Relaxed surfaces of AsScPHf (P63/mmc)

Miller indices refer to the conventional cell with roughly a = 3.8 Å, c = 25.3 Å. A slab's termination, or an adsorbate's site, needn't be the most stable one. Unless it was free, the lattice is the bulk crystal's, which may come from another functional.

A (10-11) slab (12 As, 12 Hf, 12 P and 12 Sc atoms), relaxed in RPBE with the first 31 atoms held:
48
Lattice="3.8036 0 0 1.9018 25.4363 0 0 0 28.6096" pbc="T T F"
As 3.804 11.652 11.038
Sc 1.902 22.693 11.373
Hf 3.804 16.212 11.634
Sc 1.902 9.904 11.918
P 3.804 1.993 11.992
Hf 3.804 19.596 12.076
P 1.902 14.64 12.536
As 3.804 24.156 12.672
P 3.804 8.237 12.807
Hf 1.902 3.281 13.267
Sc 3.804 12.973 13.426
P 1.902 20.884 13.352
Hf 1.902 6.665 13.709
Sc 3.804 0.184 13.97
As 3.804 17.62 14.033
As 1.902 11.225 14.305
As 3.804 4.83 14.577
Sc 3.804 22.266 14.639
Hf 1.902 15.786 14.9
Sc 3.804 9.477 15.184
P 1.902 1.566 15.258
Hf 1.902 19.169 15.342
P 3.804 14.213 15.802
As 1.902 23.73 15.938
P 1.902 7.81 16.074
Hf 3.804 2.854 16.534
P 3.804 20.457 16.618
Sc 1.902 12.547 16.692
Hf 3.804 6.238 16.976
Sc 3.804 25.194 17.236
As 3.804 10.798 17.571
As 3.804 18.452 7.489
Sc 3.804 23.122 8.412
Hf 1.902 16.717 8.582
Hf 1.902 19.889 8.875
P 3.804 15.038 9.183
As 1.902 24.734 9.212
P 3.804 21.262 10.102
Sc 1.902 13.461 10.285
Sc 1.902 0.549 10.805
As 1.902 18.053 10.846
As 1.902 4.417 17.734
Sc 1.902 8.994 18.329
P 3.804 1.09 18.624
P 3.804 7.417 19.425
Hf 1.902 2.585 19.628
Hf 1.902 5.718 20.023
As 3.804 3.991 21.1

A (10-11) slab (12 As, 12 Hf, 12 P and 12 Sc atoms), relaxed in RPBE with the first 26 atoms held:
48
Lattice="3.8036 0 0 1.9018 25.4363 0 0 0 28.6096" pbc="T T F"
As 3.804 18.452 6.239
Sc 3.804 23.122 7.162
Hf 1.902 16.717 7.332
Hf 1.902 19.889 7.625
P 3.804 15.038 7.933
As 1.902 24.734 7.962
P 3.804 21.262 8.852
Sc 1.902 13.461 9.035
Sc 1.902 0.549 9.555
As 1.902 18.053 9.596
As 3.804 11.652 9.789
Sc 1.902 22.693 10.123
Hf 3.804 16.212 10.384
P 3.804 1.993 10.742
Sc 1.902 9.904 10.668
Hf 3.804 19.596 10.826
P 1.902 14.64 11.286
As 3.804 24.156 11.422
P 3.804 8.237 11.557
Hf 1.902 3.281 12.017
P 1.902 20.884 12.102
Sc 3.804 12.973 12.176
Hf 1.902 6.665 12.459
Sc 3.804 0.184 12.72
As 3.804 17.62 12.783
As 1.902 11.225 13.055
As 3.804 4.854 13.221
Hf 1.902 15.718 13.532
Sc 3.804 22.293 13.56
P 1.902 1.599 13.905
Sc 3.804 9.543 13.969
Hf 1.902 19.306 14.059
P 3.804 14.305 14.632
P 1.902 7.863 14.705
As 1.902 23.742 14.861
Hf 3.804 2.882 15.15
P 3.804 20.308 15.337
Sc 1.902 12.506 15.362
Hf 3.804 6.318 15.588
Sc 3.804 25.354 15.861
As 1.902 4.478 16.34
As 3.804 10.919 16.498
Sc 1.902 9.039 17.013
P 3.804 1.192 17.275
P 3.804 7.463 18.06
Hf 1.902 2.667 18.262
Hf 1.902 5.779 18.641
As 3.804 4.068 19.739

A (10-11) slab (12 As, 12 Hf, 12 P and 12 Sc atoms), relaxed in RPBE with the first 23 atoms held:
48
Lattice="3.8036 0 0 1.9018 25.4363 0 0 0 28.6096" pbc="T T F"
As 3.804 3.991 6.26
Hf 1.902 5.718 7.337
Hf 1.902 2.585 7.731
P 3.804 7.417 7.935
P 3.804 1.09 8.736
Sc 1.902 8.994 9.031
As 1.902 4.417 9.626
As 3.804 10.798 9.789
Sc 3.804 25.194 10.123
Hf 3.804 6.238 10.384
Sc 1.902 12.547 10.668
P 3.804 20.457 10.742
Hf 3.804 2.854 10.826
P 1.902 7.81 11.286
As 1.902 23.73 11.422
P 3.804 14.213 11.557
Hf 1.902 19.169 12.017
P 1.902 1.566 12.102
Sc 3.804 9.477 12.176
Hf 1.902 15.786 12.459
Sc 3.804 22.266 12.72
As 3.804 4.83 12.783
As 1.902 11.225 13.055
As 3.804 17.583 13.258
Sc 3.804 0.17 13.391
Hf 1.902 6.738 13.547
Hf 1.902 3.192 14.007
Sc 3.804 12.917 13.977
P 1.902 20.853 13.975
P 3.804 8.147 14.644
P 1.902 14.61 14.724
As 3.804 24.148 14.706
Hf 3.804 19.586 15.24
P 3.804 2.097 15.429
Sc 1.902 9.959 15.365
Hf 3.804 16.146 15.639
Sc 1.902 22.647 15.972
As 1.902 18.009 16.434
As 3.804 11.546 16.508
Sc 1.902 0.577 16.552
Sc 1.902 13.431 17.029
P 3.804 21.232 17.232
P 3.804 15.007 18.104
As 1.902 24.731 18.131
Hf 1.902 19.831 18.423
Hf 1.902 16.676 18.701
Sc 3.804 23.112 18.903
As 3.804 18.401 19.811

A (10-11) slab with H added as an adsorbate (24 As, 1 H, 24 Hf, 24 P and 24 Sc atoms), relaxed in RPBE with the first 46 atoms held:
97
Lattice="7.6073 0 0 1.9018 25.4363 0 0 0 28.6096" pbc="T T F"
As 3.804 3.991 6.26
As 7.607 3.991 6.26
Hf 1.902 5.718 7.337
Hf 5.705 5.718 7.337
Hf 1.902 2.585 7.731
Hf 5.705 2.585 7.731
P 3.804 7.417 7.935
P 7.607 7.417 7.935
P 3.804 1.09 8.736
P 7.607 1.09 8.736
Sc 1.902 8.994 9.031
Sc 5.705 8.994 9.031
As 1.902 4.417 9.626
As 5.705 4.417 9.626
As 3.804 10.798 9.789
As 7.607 10.798 9.789
Sc 3.804 25.194 10.123
Sc 7.607 25.194 10.123
Hf 3.804 6.238 10.384
Hf 7.607 6.238 10.384
Sc 1.902 12.547 10.668
Sc 5.705 12.547 10.668
P 3.804 20.457 10.742
P 7.607 20.457 10.742
Hf 3.804 2.854 10.826
Hf 7.607 2.854 10.826
P 1.902 7.81 11.286
P 5.705 7.81 11.286
As 1.902 23.73 11.422
As 5.705 23.73 11.422
P 3.804 14.213 11.557
P 7.607 14.213 11.557
Hf 1.902 19.169 12.017
Hf 5.705 19.169 12.017
P 1.902 1.566 12.102
P 5.705 1.566 12.102
Sc 3.804 9.477 12.176
Sc 7.607 9.477 12.176
Hf 1.902 15.786 12.459
Hf 5.705 15.786 12.459
Sc 3.804 22.266 12.72
Sc 7.607 22.266 12.72
As 3.804 4.83 12.783
As 7.607 4.83 12.783
As 1.902 11.225 13.055
As 5.705 11.225 13.055
As 3.802 17.58 13.253
As 7.609 17.58 13.254
Sc 3.803 0.175 13.39
Sc 7.606 0.176 13.39
Hf 1.902 6.74 13.546
Hf 5.705 6.739 13.546
Hf 1.896 3.186 14.013
Hf 5.709 3.185 14.014
Sc 3.804 12.915 13.979
Sc 7.605 12.915 13.978
P 1.902 20.852 13.963
P 5.705 20.861 13.974
P 3.804 8.149 14.645
P 7.608 8.15 14.645
P 1.901 14.607 14.727
P 5.705 14.617 14.73
As 3.803 24.154 14.694
As 7.604 24.154 14.694
Hf 3.804 19.576 15.217
Hf 7.607 19.577 15.217
P 3.804 2.091 15.435
P 7.608 2.083 15.44
Sc 1.901 9.966 15.367
Sc 5.705 9.966 15.366
Hf 3.795 16.15 15.637
Hf 7.617 16.15 15.637
Sc 1.9 22.654 15.937
Sc 5.704 22.676 15.975
As 5.705 18.008 16.423
As 3.806 11.556 16.513
As 7.609 11.556 16.512
As 1.901 18.027 16.453
Sc 1.927 0.543 16.572
Sc 5.678 0.543 16.573
Sc 1.901 13.443 17.037
Sc 5.705 13.448 17.039
P 3.814 21.24 17.182
P 7.595 21.239 17.182
P 3.797 15.034 18.111
P 7.614 15.032 18.113
As 1.901 24.717 18.095
As 5.705 24.642 18.189
Hf 5.704 19.83 18.394
Hf 1.902 19.967 18.448
Hf 1.901 16.736 18.71
Hf 5.706 16.697 18.706
Sc 3.705 23.031 18.927
Sc 7.705 23.031 18.927
H 1.9 21.794 19.603
As 3.809 18.443 19.809
As 7.603 18.444 19.807

A (10-11) slab with H added as an adsorbate (24 As, 1 H, 24 Hf, 24 P and 24 Sc atoms), relaxed in RPBE with the first 46 atoms held:
97
Lattice="7.6073 0 0 1.9018 25.4363 0 0 0 28.6096" pbc="T T F"
As 3.804 3.991 6.26
As 7.607 3.991 6.26
Hf 1.902 5.718 7.337
Hf 5.705 5.718 7.337
Hf 1.902 2.585 7.731
Hf 5.705 2.585 7.731
P 3.804 7.417 7.935
P 7.607 7.417 7.935
P 3.804 1.09 8.736
P 7.607 1.09 8.736
Sc 1.902 8.994 9.031
Sc 5.705 8.994 9.031
As 1.902 4.417 9.626
As 5.705 4.417 9.626
As 3.804 10.798 9.789
As 7.607 10.798 9.789
Sc 3.804 25.194 10.123
Sc 7.607 25.194 10.123
Hf 3.804 6.238 10.384
Hf 7.607 6.238 10.384
Sc 1.902 12.547 10.668
Sc 5.705 12.547 10.668
P 3.804 20.457 10.742
P 7.607 20.457 10.742
Hf 3.804 2.854 10.826
Hf 7.607 2.854 10.826
P 1.902 7.81 11.286
P 5.705 7.81 11.286
As 1.902 23.73 11.422
As 5.705 23.73 11.422
P 3.804 14.213 11.557
P 7.607 14.213 11.557
Hf 1.902 19.169 12.017
Hf 5.705 19.169 12.017
P 1.902 1.566 12.102
P 5.705 1.566 12.102
Sc 3.804 9.477 12.176
Sc 7.607 9.477 12.176
Hf 1.902 15.786 12.459
Hf 5.705 15.786 12.459
Sc 3.804 22.266 12.72
Sc 7.607 22.266 12.72
As 3.804 4.83 12.783
As 7.607 4.83 12.783
As 1.902 11.225 13.055
As 5.705 11.225 13.055
As 3.803 17.583 13.257
As 7.608 17.583 13.257
Sc 3.796 0.183 13.39
Sc 7.614 0.183 13.39
Hf 5.705 6.741 13.54
Hf 1.901 6.668 13.656
Hf 5.705 3.188 14.007
Sc 3.802 12.914 13.976
Sc 7.607 12.914 13.976
P 1.901 20.854 13.975
P 5.705 20.854 13.975
Hf 1.899 3.289 14.106
P 3.812 8.146 14.65
P 7.6 8.147 14.649
P 1.902 14.608 14.723
P 5.706 14.607 14.723
As 3.802 24.154 14.704
As 7.606 24.151 14.7
H 1.904 5.125 15.021
Hf 3.803 19.587 15.239
Hf 7.607 19.586 15.239
P 3.811 2.103 15.44
P 7.599 2.101 15.439
Sc 1.901 9.955 15.363
Sc 5.705 9.957 15.362
Hf 3.805 16.141 15.633
Hf 7.607 16.142 15.633
Sc 1.9 22.65 15.969
Sc 5.704 22.65 15.969
As 1.902 18.008 16.431
As 5.705 18.008 16.431
Sc 5.705 0.575 16.549
As 3.804 11.546 16.505
As 7.609 11.545 16.507
Sc 1.901 0.581 16.554
Sc 1.902 13.431 17.027
Sc 5.705 13.43 17.027
P 3.802 21.235 17.229
P 7.606 21.234 17.229
P 3.804 15.009 18.101
P 7.608 15.009 18.101
As 1.902 24.726 18.127
As 5.704 24.726 18.13
Hf 1.9 19.834 18.419
Hf 5.703 19.833 18.419
Hf 1.902 16.678 18.699
Hf 5.706 16.677 18.699
Sc 3.802 23.109 18.906
Sc 7.608 23.111 18.904
As 3.804 18.4 19.811
As 7.607 18.401 19.811

A (10-11) slab with CO added as an adsorbate (24 As, 1 C, 24 Hf, 1 O, 24 P and 24 Sc atoms), relaxed in RPBE with the first 46 atoms held:
98
Lattice="7.6073 0 0 1.9018 25.4363 0 0 0 28.6096" pbc="T T F"
As 3.804 3.991 6.26
As 7.607 3.991 6.26
Hf 1.902 5.718 7.337
Hf 5.705 5.718 7.337
Hf 1.902 2.585 7.731
Hf 5.705 2.585 7.731
P 3.804 7.417 7.935
P 7.607 7.417 7.935
P 3.804 1.09 8.736
P 7.607 1.09 8.736
Sc 1.902 8.994 9.031
Sc 5.705 8.994 9.031
As 1.902 4.417 9.626
As 5.705 4.417 9.626
As 3.804 10.798 9.789
As 7.607 10.798 9.789
Sc 3.804 25.194 10.123
Sc 7.607 25.194 10.123
Hf 3.804 6.238 10.384
Hf 7.607 6.238 10.384
Sc 1.902 12.547 10.668
Sc 5.705 12.547 10.668
P 3.804 20.457 10.742
P 7.607 20.457 10.742
Hf 3.804 2.854 10.826
Hf 7.607 2.854 10.826
P 1.902 7.81 11.286
P 5.705 7.81 11.286
As 1.902 23.73 11.422
As 5.705 23.73 11.422
P 3.804 14.213 11.557
P 7.607 14.213 11.557
Hf 1.902 19.169 12.017
Hf 5.705 19.169 12.017
P 1.902 1.566 12.102
P 5.705 1.566 12.102
Sc 3.804 9.477 12.176
Sc 7.607 9.477 12.176
Hf 1.902 15.786 12.459
Hf 5.705 15.786 12.459
Sc 3.804 22.266 12.72
Sc 7.607 22.266 12.72
As 3.804 4.83 12.783
As 7.607 4.83 12.783
As 1.902 11.225 13.055
As 5.705 11.225 13.055
As 3.799 17.586 13.263
As 7.613 17.585 13.263
Sc 3.803 0.177 13.385
Sc 7.607 0.175 13.383
Hf 1.903 6.738 13.546
Hf 5.705 6.738 13.543
Hf 1.891 3.188 14.007
Hf 5.715 3.187 14.007
Sc 3.806 12.912 13.976
Sc 7.605 12.913 13.975
P 1.901 20.864 13.984
P 5.705 20.862 14.002
P 3.803 8.146 14.643
P 7.607 8.145 14.643
P 1.901 14.602 14.725
P 5.705 14.616 14.73
As 3.815 24.137 14.7
As 7.595 24.136 14.7
Hf 3.795 19.584 15.237
Hf 7.616 19.583 15.237
P 3.803 2.107 15.427
P 7.607 2.079 15.428
Sc 1.901 9.958 15.364
Sc 5.706 9.958 15.365
Hf 3.789 16.153 15.636
Hf 7.622 16.153 15.637
Sc 1.902 22.683 15.969
Sc 5.705 22.725 16.085
As 5.705 17.995 16.417
As 3.806 11.543 16.506
As 7.607 11.544 16.504
As 1.901 18.015 16.471
Sc 1.958 0.539 16.57
Sc 5.649 0.539 16.568
Sc 1.902 13.433 17.036
Sc 5.704 13.429 17.034
P 3.834 21.236 17.257
P 7.575 21.235 17.256
As 1.902 24.785 17.948
P 3.787 15.006 18.1
P 7.624 15.006 18.101
As 5.705 24.601 18.234
Hf 5.704 19.736 18.41
Hf 1.902 16.736 18.724
Hf 5.705 16.659 18.704
Hf 1.899 20.141 18.678
Sc 3.529 23.082 19.103
Sc 7.881 23.082 19.102
As 3.833 18.371 19.832
As 7.578 18.371 19.832
C 1.9 21.738 19.958
O 1.9 22.915 20.588

A (10-11) slab with CO added as an adsorbate (24 As, 1 C, 24 Hf, 1 O, 24 P and 24 Sc atoms), relaxed in RPBE with the first 46 atoms held:
98
Lattice="7.6073 0 0 1.9018 25.4363 0 0 0 28.6096" pbc="T T F"
As 3.804 3.991 6.26
As 7.607 3.991 6.26
Hf 1.902 5.718 7.337
Hf 5.705 5.718 7.337
Hf 1.902 2.585 7.731
Hf 5.705 2.585 7.731
P 3.804 7.417 7.935
P 7.607 7.417 7.935
P 3.804 1.09 8.736
P 7.607 1.09 8.736
Sc 1.902 8.994 9.031
Sc 5.705 8.994 9.031
As 1.902 4.417 9.626
As 5.705 4.417 9.626
As 3.804 10.798 9.789
As 7.607 10.798 9.789
Sc 3.804 25.194 10.123
Sc 7.607 25.194 10.123
Hf 3.804 6.238 10.384
Hf 7.607 6.238 10.384
Sc 1.902 12.547 10.668
Sc 5.705 12.547 10.668
P 3.804 20.457 10.742
P 7.607 20.457 10.742
Hf 3.804 2.854 10.826
Hf 7.607 2.854 10.826
P 1.902 7.81 11.286
P 5.705 7.81 11.286
As 1.902 23.73 11.422
As 5.705 23.73 11.422
P 3.804 14.213 11.557
P 7.607 14.213 11.557
Hf 1.902 19.169 12.017
Hf 5.705 19.169 12.017
P 1.902 1.566 12.102
P 5.705 1.566 12.102
Sc 3.804 9.477 12.176
Sc 7.607 9.477 12.176
Hf 1.902 15.786 12.459
Hf 5.705 15.786 12.459
Sc 3.804 22.266 12.72
Sc 7.607 22.266 12.72
As 3.804 4.83 12.783
As 7.607 4.83 12.783
As 1.902 11.225 13.055
As 5.705 11.225 13.055
As 3.8 17.58 13.258
As 7.614 17.578 13.254
Sc 3.801 0.176 13.388
Sc 7.605 0.174 13.391
Hf 1.903 6.737 13.545
Hf 5.707 6.737 13.543
Hf 1.888 3.188 14.006
Hf 5.711 3.188 14.007
Sc 3.809 12.913 13.976
Sc 7.606 12.914 13.976
P 1.904 20.863 13.979
P 5.707 20.873 14
P 3.805 8.144 14.642
P 7.609 8.143 14.643
P 1.907 14.605 14.723
P 5.71 14.622 14.732
As 3.81 24.132 14.71
As 7.598 24.132 14.709
Hf 3.804 19.569 15.209
Hf 7.614 19.565 15.208
P 3.798 2.109 15.425
P 7.601 2.089 15.421
Sc 1.905 9.956 15.362
Sc 5.709 9.955 15.364
Hf 3.788 16.159 15.643
Hf 7.636 16.158 15.64
Sc 1.901 22.662 15.983
Sc 5.707 22.706 16.072
As 5.711 17.988 16.41
As 3.813 11.539 16.501
As 7.614 11.539 16.503
As 1.91 18.054 16.501
Sc 1.941 0.544 16.58
Sc 5.647 0.538 16.582
Sc 1.912 13.427 17.031
Sc 5.716 13.421 17.028
P 7.597 21.181 17.247
P 3.81 21.195 17.269
As 1.89 24.86 18.013
P 3.802 14.983 18.096
P 7.643 15.006 18.097
As 5.65 24.623 18.209
Hf 5.712 19.723 18.407
Hf 5.71 16.641 18.686
Hf 1.936 16.726 18.719
Hf 1.882 20.15 18.842
Sc 7.845 23.103 18.993
Sc 3.512 23.111 19.084
As 3.87 18.325 19.842
As 7.607 18.362 19.845
C 1.719 22.071 19.977
O 2.861 21.431 20.357

A (10-11) slab (24 As, 24 Hf, 24 P and 24 Sc atoms), relaxed in RPBE with the first 46 atoms held:
96
Lattice="7.6073 0 0 1.9018 25.4363 0 0 0 28.6096" pbc="T T F"
As 3.804 3.991 6.26
As 7.607 3.991 6.26
Hf 1.902 5.718 7.337
Hf 5.705 5.718 7.337
Hf 1.902 2.585 7.731
Hf 5.705 2.585 7.731
P 3.804 7.417 7.935
P 7.607 7.417 7.935
P 3.804 1.09 8.736
P 7.607 1.09 8.736
Sc 1.902 8.994 9.031
Sc 5.705 8.994 9.031
As 1.902 4.417 9.626
As 5.705 4.417 9.626
As 3.804 10.798 9.789
As 7.607 10.798 9.789
Sc 3.804 25.194 10.123
Sc 7.607 25.194 10.123
Hf 3.804 6.238 10.384
Hf 7.607 6.238 10.384
Sc 1.902 12.547 10.668
Sc 5.705 12.547 10.668
P 3.804 20.457 10.742
P 7.607 20.457 10.742
Hf 3.804 2.854 10.826
Hf 7.607 2.854 10.826
P 1.902 7.81 11.286
P 5.705 7.81 11.286
As 1.902 23.73 11.422
As 5.705 23.73 11.422
P 3.804 14.213 11.557
P 7.607 14.213 11.557
Hf 1.902 19.169 12.017
Hf 5.705 19.169 12.017
P 1.902 1.566 12.102
P 5.705 1.566 12.102
Sc 3.804 9.477 12.176
Sc 7.607 9.477 12.176
Hf 1.902 15.786 12.459
Hf 5.705 15.786 12.459
Sc 3.804 22.266 12.72
Sc 7.607 22.266 12.72
As 3.804 4.83 12.783
As 7.607 4.83 12.783
As 1.902 11.225 13.055
As 5.705 11.225 13.055
As 3.804 17.583 13.257
As 7.607 17.583 13.257
Sc 3.803 0.172 13.388
Sc 7.607 0.172 13.388
Hf 1.902 6.738 13.544
Hf 5.705 6.738 13.544
Hf 1.901 3.191 14.007
Hf 5.705 3.191 14.007
Sc 3.803 12.913 13.975
Sc 7.606 12.913 13.975
P 1.902 20.852 13.975
P 5.705 20.854 13.975
P 3.804 8.146 14.644
P 7.608 8.146 14.644
P 1.902 14.608 14.723
P 5.705 14.608 14.723
As 3.802 24.148 14.703
As 7.605 24.148 14.703
Hf 3.804 19.586 15.238
Hf 7.607 19.586 15.239
P 3.804 2.098 15.429
P 7.607 2.097 15.429
Sc 1.901 9.958 15.363
Sc 5.705 9.958 15.363
Hf 3.804 16.14 15.634
Hf 7.608 16.14 15.634
Sc 1.9 22.646 15.969
Sc 5.704 22.648 15.971
As 1.901 18.009 16.434
As 5.705 18.007 16.431
Sc 1.903 0.574 16.55
Sc 5.703 0.575 16.55
As 3.805 11.545 16.507
As 7.609 11.545 16.507
Sc 1.901 13.431 17.027
Sc 5.705 13.432 17.027
P 3.802 21.233 17.229
P 7.606 21.233 17.229
P 3.804 15.008 18.102
P 7.608 15.008 18.102
As 1.901 24.729 18.125
As 5.705 24.722 18.132
Hf 1.9 19.835 18.425
Hf 5.704 19.83 18.418
Hf 1.903 16.676 18.699
Hf 5.706 16.677 18.7
Sc 3.795 23.107 18.906
Sc 7.615 23.107 18.906
As 3.804 18.4 19.812
As 7.607 18.4 19.812

A (10-12) slab (12 As, 12 Hf, 12 P and 12 Sc atoms), relaxed in RPBE:
48
Lattice="3.8036 0 0 0 26.0683 0 0 0 26.6861" pbc="T T F"
As 0 17.668 7.645
Hf 1.902 15.834 8.553
P 0 14.111 8.892
Sc 0 21.988 8.968
Hf 1.902 18.882 9.219
Sc 1.902 12.394 9.667
P 0 0.917 9.822
As 1.902 23.496 9.882
As 0 10.485 9.952
P 0 20.083 10.601
Sc 1.902 8.785 10.866
As 1.902 16.852 11.004
Hf 1.902 1.778 11.206
P 0 6.945 11.343
Sc 0 24.832 11.389
Hf 0 14.909 11.504
Sc 1.902 21.427 11.946
P 1.902 13.214 12.081
Hf 1.902 5.41 12.227
Hf 0 18.256 12.414
As 0 3.416 12.567
Sc 0 11.495 12.677
P 1.902 25.983 12.92
As 1.902 9.704 13.343
As 0 22.738 13.343
P 1.902 19.494 13.766
Sc 0 7.914 14.009
As 0 15.992 14.119
Hf 0 1.152 14.272
Hf 1.902 13.998 14.459
P 1.902 6.195 14.605
Sc 1.902 24.05 14.74
Hf 0 4.499 15.182
P 0 12.464 15.343
Sc 0 20.644 15.297
Hf 1.902 17.631 15.48
As 1.902 2.556 15.683
Sc 1.902 10.623 15.82
P 0 25.394 16.085
As 0 8.923 16.735
As 1.902 21.981 16.804
P 0 18.492 16.864
Sc 1.902 7.014 17.019
Hf 1.902 0.526 17.467
Sc 0 23.489 17.718
P 0 5.297 17.794
Hf 1.902 3.574 18.133
As 0 1.74 19.041

A (10-12) slab with H added as an adsorbate (24 As, 1 H, 24 Hf, 24 P and 24 Sc atoms), relaxed in RPBE with the first 50 atoms held:
97
Lattice="7.6073 0 0 0 26.0683 0 0 0 26.6861" pbc="T T F"
As 0 17.668 6.395
As 3.804 17.668 6.395
Hf 1.902 15.834 7.303
Hf 5.705 15.834 7.303
P 0 14.111 7.642
P 3.804 14.111 7.642
Sc 0 21.988 7.718
Sc 3.804 21.988 7.718
Hf 1.902 18.882 7.969
Hf 5.705 18.882 7.969
Sc 1.902 12.394 8.417
Sc 5.705 12.394 8.417
P 0 0.917 8.572
P 3.804 0.917 8.572
As 1.902 23.496 8.632
As 5.705 23.496 8.632
As 0 10.485 8.702
As 3.804 10.485 8.702
P 0 20.083 9.351
P 3.804 20.083 9.351
Sc 1.902 8.785 9.616
Sc 5.705 8.785 9.616
As 1.902 16.852 9.754
As 5.705 16.852 9.754
Hf 1.902 1.778 9.956
Hf 5.705 1.778 9.956
P 0 6.945 10.093
P 3.804 6.945 10.093
Sc 0 24.832 10.139
Sc 3.804 24.832 10.139
Hf 0 14.909 10.254
Hf 3.804 14.909 10.254
Sc 1.902 21.427 10.696
Sc 5.705 21.427 10.696
P 1.902 13.214 10.831
P 5.705 13.214 10.831
Hf 1.902 5.41 10.977
Hf 5.705 5.41 10.977
Hf 0 18.256 11.164
Hf 3.804 18.256 11.164
As 0 3.416 11.317
As 3.804 3.416 11.317
Sc 0 11.495 11.427
Sc 3.804 11.495 11.427
P 1.902 25.983 11.67
P 5.705 25.983 11.67
As 1.902 9.704 12.093
As 5.705 9.704 12.093
As 0 22.738 12.093
As 3.804 22.738 12.093
P 1.902 19.498 12.522
P 5.705 19.492 12.518
Sc 3.805 7.918 12.755
Sc 7.606 7.918 12.755
As 0.001 15.995 12.867
As 3.803 15.995 12.867
Hf 0 1.158 13.01
Hf 3.803 1.158 13.01
Hf 1.902 14 13.206
Hf 5.705 14 13.206
P 1.902 6.202 13.355
P 5.705 6.193 13.355
Sc 1.902 24.05 13.469
Sc 5.705 24.031 13.494
Hf 0.007 4.504 13.928
Hf 3.796 4.504 13.928
P 0 12.465 14.094
P 3.804 12.465 14.094
Sc 3.826 20.658 14.064
Sc 7.585 20.658 14.064
Hf 1.902 17.637 14.231
Hf 5.705 17.631 14.234
As 1.902 2.551 14.443
As 5.705 2.566 14.419
Sc 1.902 10.624 14.569
Sc 5.705 10.625 14.568
P 3.811 25.387 14.809
P 7.6 25.387 14.809
As 3.804 8.923 15.486
As 7.607 8.923 15.486
As 1.902 21.965 15.523
P -0.001 18.496 15.617
P 3.804 18.496 15.617
As 5.705 22.034 15.612
Sc 1.902 7.015 15.773
Sc 5.705 7.011 15.772
Hf 1.902 0.433 16.219
Hf 5.705 0.547 16.184
P 0.006 5.289 16.544
P 3.797 5.289 16.544
Sc 0.085 23.528 16.487
Sc 3.719 23.528 16.487
Hf 1.902 3.537 16.879
Hf 5.705 3.573 16.877
H 1.902 24.659 17.241
As 3.813 1.721 17.779
As 7.598 1.721 17.779

A (10-12) slab with CO added as an adsorbate (24 As, 1 C, 24 Hf, 1 O, 24 P and 24 Sc atoms), relaxed in RPBE with the first 50 atoms held:
98
Lattice="7.6073 0 0 0 26.0683 0 0 0 26.6861" pbc="T T F"
As 0 17.668 6.395
As 3.804 17.668 6.395
Hf 1.902 15.834 7.303
Hf 5.705 15.834 7.303
P 0 14.111 7.642
P 3.804 14.111 7.642
Sc 0 21.988 7.718
Sc 3.804 21.988 7.718
Hf 1.902 18.882 7.969
Hf 5.705 18.882 7.969
Sc 1.902 12.394 8.417
Sc 5.705 12.394 8.417
P 0 0.917 8.572
P 3.804 0.917 8.572
As 1.902 23.496 8.632
As 5.705 23.496 8.632
As 0 10.485 8.702
As 3.804 10.485 8.702
P 0 20.083 9.351
P 3.804 20.083 9.351
Sc 1.902 8.785 9.616
Sc 5.705 8.785 9.616
As 1.902 16.852 9.754
As 5.705 16.852 9.754
Hf 1.902 1.778 9.956
Hf 5.705 1.778 9.956
P 0 6.945 10.093
P 3.804 6.945 10.093
Sc 0 24.832 10.139
Sc 3.804 24.832 10.139
Hf 0 14.909 10.254
Hf 3.804 14.909 10.254
Sc 1.902 21.427 10.696
Sc 5.705 21.427 10.696
P 1.902 13.214 10.831
P 5.705 13.214 10.831
Hf 1.902 5.41 10.977
Hf 5.705 5.41 10.977
Hf 0 18.256 11.164
Hf 3.804 18.256 11.164
As 0 3.416 11.317
As 3.804 3.416 11.317
Sc 0 11.495 11.427
Sc 3.804 11.495 11.427
P 1.902 25.983 11.67
P 5.705 25.983 11.67
As 1.902 9.704 12.093
As 5.705 9.704 12.093
As 0 22.738 12.093
As 3.804 22.738 12.093
P 1.902 19.499 12.521
P 5.705 19.483 12.508
Sc 3.807 7.922 12.752
Sc 7.604 7.922 12.752
As 0 15.993 12.864
As 3.804 15.993 12.864
Hf 0.01 1.131 13.03
Hf 3.794 1.131 13.03
Hf 1.902 14.003 13.207
Hf 5.705 14.002 13.206
P 1.902 6.21 13.35
P 5.705 6.198 13.354
Sc 1.902 24.031 13.479
Sc 5.705 23.969 13.594
Hf 0.014 4.509 13.922
Hf 3.79 4.509 13.922
P 0 12.47 14.09
P 3.803 12.47 14.09
Sc 3.865 20.662 14.072
Sc 7.545 20.662 14.072
Hf 1.902 17.636 14.228
Hf 5.705 17.621 14.232
As 1.902 2.558 14.448
As 5.705 2.579 14.402
Sc 1.902 10.633 14.568
Sc 5.705 10.633 14.567
P 3.826 25.375 14.875
P 7.584 25.375 14.874
As 1.902 21.919 15.343
As 3.804 8.941 15.478
As 7.606 8.941 15.478
P 3.807 18.486 15.611
P 7.604 18.486 15.611
As 5.705 22.071 15.678
Sc 1.902 7.031 15.767
Sc 5.705 7.035 15.768
Hf 5.705 0.629 16.188
Hf 1.902 0.281 16.399
P 0.017 5.328 16.532
P 3.786 5.328 16.532
Sc 0.263 23.451 16.642
Sc 3.54 23.451 16.643
Hf 1.902 3.545 16.874
Hf 5.705 3.626 16.863
C 1.901 24.699 17.599
As 3.844 1.803 17.788
As 7.566 1.803 17.788
O 1.901 23.495 18.15
